Relaxed structures: CsReCl6

The outermost plane of Cl on both faces of a (11-20) film of CsReCl6 was replaced by F, Br or I. The film has 24 atoms in its cell. They relaxed, at the in-plane lattice that an earlier step gave it.

A (11-20) film of CsReCl6, about 14 Å thick (on the ordered crystal's own axes), spin-polarized, relaxed in PBEsol:
24
Lattice="6.1337 0.0002 0 -1.9657 7.7022 0 0 0 26.0355" pbc="T T F"
Cl 4.035 1.011 6.485
Cl -0.792 7.234 7.089
Cl 1.998 5.668 7.689
Re 3.052 0.013 8.304
Cs 5.137 3.864 8.44
Cl 2.139 2.046 8.928
Cl 4.943 0.472 9.548
Cl 0.138 6.726 10.166
Cl 3.014 4.873 11.169
Cl 0.194 3.346 11.794
Cl 3.021 1.839 12.39
Cs 0 0 13.018
Re 2.084 3.851 13.018
Cl 1.147 5.863 13.645
Cl 3.974 4.356 14.241
Cl 1.154 2.829 14.867
Cl 4.03 0.976 15.87
Cl -0.775 7.231 16.488
Cl 2.029 5.656 17.107
Cs -0.969 3.838 17.595
Re 1.116 7.689 17.732
Cl 2.17 2.035 18.346
Cl 4.96 0.468 18.946
Cl 0.133 6.692 19.551

A (11-20) film of CsReCl6, about 14 Å thick (on the ordered crystal's own axes), spin-polarized, relaxed in r2SCAN:
24
Lattice="6.1337 0.0002 0 -1.9657 7.7022 0 0 0 26.0355" pbc="T T F"
Cl 4.043 0.977 6.351
Cl -0.8 7.234 6.946
Cl 1.994 5.629 7.565
Re 3.044 0 8.178
Cs 5.121 3.856 8.321
Cl 2.121 2.063 8.792
Cl 4.934 0.453 9.441
Cl 0.116 6.728 10.046
Cl 3.052 4.869 11.162
Cl 0.21 3.348 11.758
Cl 3.034 1.823 12.403
Cs 0 0 13.018
Re 2.084 3.851 13.018
Cl 1.134 5.879 13.633
Cl 3.958 4.355 14.278
Cl 1.116 2.833 14.874
Cl 4.052 0.974 15.99
Cl -0.766 7.249 16.594
Cl 2.047 5.64 17.244
Cs -0.953 3.847 17.715
Re 3.09 0 17.858
Cl 2.174 2.074 18.47
Cl 4.968 0.468 19.089
Cl 0.125 6.725 19.685

A (11-20) film of CsReCl6, about 14 Å thick (on the ordered crystal's own axes), with F for the outermost Cl, spin-polarized, relaxed in PBEsol:
24
Lattice="6.1337 0.0002 0 -1.9657 7.7022 0 0 0 26.0664" pbc="T T F"
F 4.087 0.863 6.907
Cl -0.548 7.255 7.017
Cl 2.214 5.685 7.683
Re 1.258 7.692 8.347
Cs -0.821 3.797 8.382
Cl 2.315 2.043 8.921
Cl 5.109 0.47 9.6
Cl 0.282 6.7 10.149
Cl 3.075 4.834 11.192
Cl 0.222 3.338 11.763
Cl 3.022 1.815 12.47
Cs 0 0 13.033
Re 2.084 3.851 13.033
Cl 1.146 5.887 13.596
Cl 3.946 4.365 14.303
Cl 1.093 2.868 14.874
Cl 3.886 1.003 15.917
Cl -0.941 7.233 16.466
Cl 1.853 5.66 17.145
Re 2.91 0.011 17.719
Cs 4.989 3.905 17.684
Cl 1.954 2.018 18.383
Cl 4.716 0.447 19.049
F 0.081 6.84 19.16

A (11-20) film of CsReCl6, about 14 Å thick (on the ordered crystal's own axes), with F for the outermost Cl, spin-polarized, relaxed in r2SCAN:
24
Lattice="6.1337 0.0002 0 -1.9657 7.7022 0 0 0 26.0664" pbc="T T F"
F 3.955 0.912 6.864
Cl -0.697 7.349 6.881
Cl 2.047 5.687 7.517
Cs 5.148 3.75 8.2
Re 1.092 7.7 8.259
Cl 2.143 2.057 8.896
Cl 4.944 0.424 9.536
Cl 0.104 6.642 10.025
Cl 3.092 4.829 11.174
Cl 0.228 3.338 11.752
Cl 3.031 1.801 12.474
Cs 0 0 13.033
Re 2.084 3.851 13.033
Cl 1.137 5.902 13.592
Cl 3.94 4.365 14.314
Cl 1.076 2.873 14.893
Cl 4.064 1.06 16.042
Cl -0.776 7.279 16.531
Cl 2.025 5.646 17.17
Re 3.076 0.002 17.807
Cs -0.98 3.952 17.866
Cl 2.121 2.015 18.549
Cl 4.865 0.353 19.185
F 0.213 6.791 19.202

A (11-20) film of CsReCl6, about 14 Å thick (on the ordered crystal's own axes), with Br for the outermost Cl, spin-polarized, relaxed in PBEsol:
24
Lattice="6.1337 0.0002 0 -1.9657 7.7022 0 0 0 26.0664" pbc="T T F"
Br 4.077 1.028 6.327
Cl -0.814 7.203 7.1
Cl 1.978 5.648 7.717
Re 3.036 0.008 8.295
Cs 5.121 3.887 8.495
Cl 2.125 2.046 8.898
Cl 4.928 0.474 9.532
Cl 0.122 6.747 10.178
Cl 3 4.889 11.185
Cl 0.189 3.346 11.817
Cl 3.026 1.847 12.387
Cs 0 0 13.033
Re 2.084 3.851 13.033
Cl 1.142 5.855 13.679
Cl 3.979 4.357 14.249
Cl 1.168 2.814 14.881
Cl 4.046 0.956 15.889
Cl -0.76 7.228 16.534
Cl 2.043 5.656 17.168
Cs -0.953 3.816 17.572
Re 1.132 7.695 17.772
Cl 2.19 2.054 18.35
Cl 4.982 0.5 18.966
Br 0.091 6.675 19.739

A (11-20) film of CsReCl6, about 14 Å thick (on the ordered crystal's own axes), with Br for the outermost Cl, spin-polarized, relaxed in r2SCAN:
24
Lattice="6.1337 0.0002 0 -1.9657 7.7022 0 0 0 26.0664" pbc="T T F"
Br 4.075 1.003 6.183
Cl -0.821 7.196 6.967
Cl 1.983 5.617 7.589
Re 1.071 7.701 8.168
Cs 5.111 3.881 8.387
Cl 2.112 2.063 8.762
Cl 4.93 0.464 9.42
Cl 0.114 6.754 10.062
Cl 3.037 4.885 11.177
Cl 0.202 3.35 11.783
Cl 3.036 1.83 12.398
Cs 0 0 13.033
Re 2.084 3.851 13.033
Cl 1.132 5.872 13.668
Cl 3.966 4.352 14.283
Cl 1.131 2.818 14.889
Cl 4.054 0.948 16.004
Cl -0.762 7.239 16.647
Cl 2.056 5.64 17.304
Cs -0.943 3.822 17.68
Re 3.097 0.001 17.899
Cl 2.185 2.085 18.477
Cl 4.989 0.506 19.1
Br 0.093 6.699 19.884

A (11-20) film of CsReCl6, about 14 Å thick (on the ordered crystal's own axes), with I for the outermost Cl, spin-polarized, relaxed in PBEsol:
24
Lattice="6.1337 0.0002 0 -1.9657 7.7022 0 0 0 26.0664" pbc="T T F"
I 4.199 1.017 6.078
Cl -0.799 7.138 7.042
Cl 1.98 5.61 7.736
Re 1.076 7.7 8.232
Cs 5.118 3.916 8.558
Cl 2.125 2.049 8.772
Cl 4.919 0.475 9.486
Cl 0.098 6.793 10.143
Cl 2.977 4.911 11.186
Cl 0.18 3.346 11.831
Cl 3.031 1.858 12.359
Cs 0 0 13.033
Re 2.084 3.851 13.033
Cl 1.137 5.845 13.707
Cl 3.988 4.357 14.235
Cl 1.191 2.791 14.88
Cl 4.07 0.91 15.924
Cl -0.751 7.228 16.58
Cl 2.043 5.654 17.294
Cs -0.95 3.786 17.508
Re 3.092 0.003 17.835
Cl 2.188 2.093 18.331
Cl 4.967 0.564 19.025
I -0.031 6.685 19.988

A (11-20) film of CsReCl6, about 14 Å thick (on the ordered crystal's own axes), with I for the outermost Cl, spin-polarized, relaxed in r2SCAN:
24
Lattice="6.1337 0.0002 0 -1.9657 7.7022 0 0 0 26.0664" pbc="T T F"
I 4.209 1.024 5.928
Cl -0.794 7.127 6.889
Cl 1.991 5.606 7.623
Re 3.037 0.005 8.111
Cs 5.105 3.924 8.472
Cl 2.098 2.069 8.629
Cl 4.912 0.487 9.382
Cl 0.072 6.814 10.034
Cl 3.006 4.909 11.178
Cl 0.185 3.355 11.803
Cl 3.039 1.843 12.362
Cs 0 0 13.033
Re 2.084 3.851 13.033
Cl 1.129 5.86 13.705
Cl 3.983 4.347 14.263
Cl 1.162 2.793 14.889
Cl 4.096 0.888 16.033
Cl -0.744 7.216 16.685
Cl 2.07 5.634 17.437
Cs -0.937 3.779 17.594
Re 1.131 7.697 17.955
Cl 2.177 2.097 18.444
Cl 4.962 0.575 19.177
I -0.041 6.678 20.139
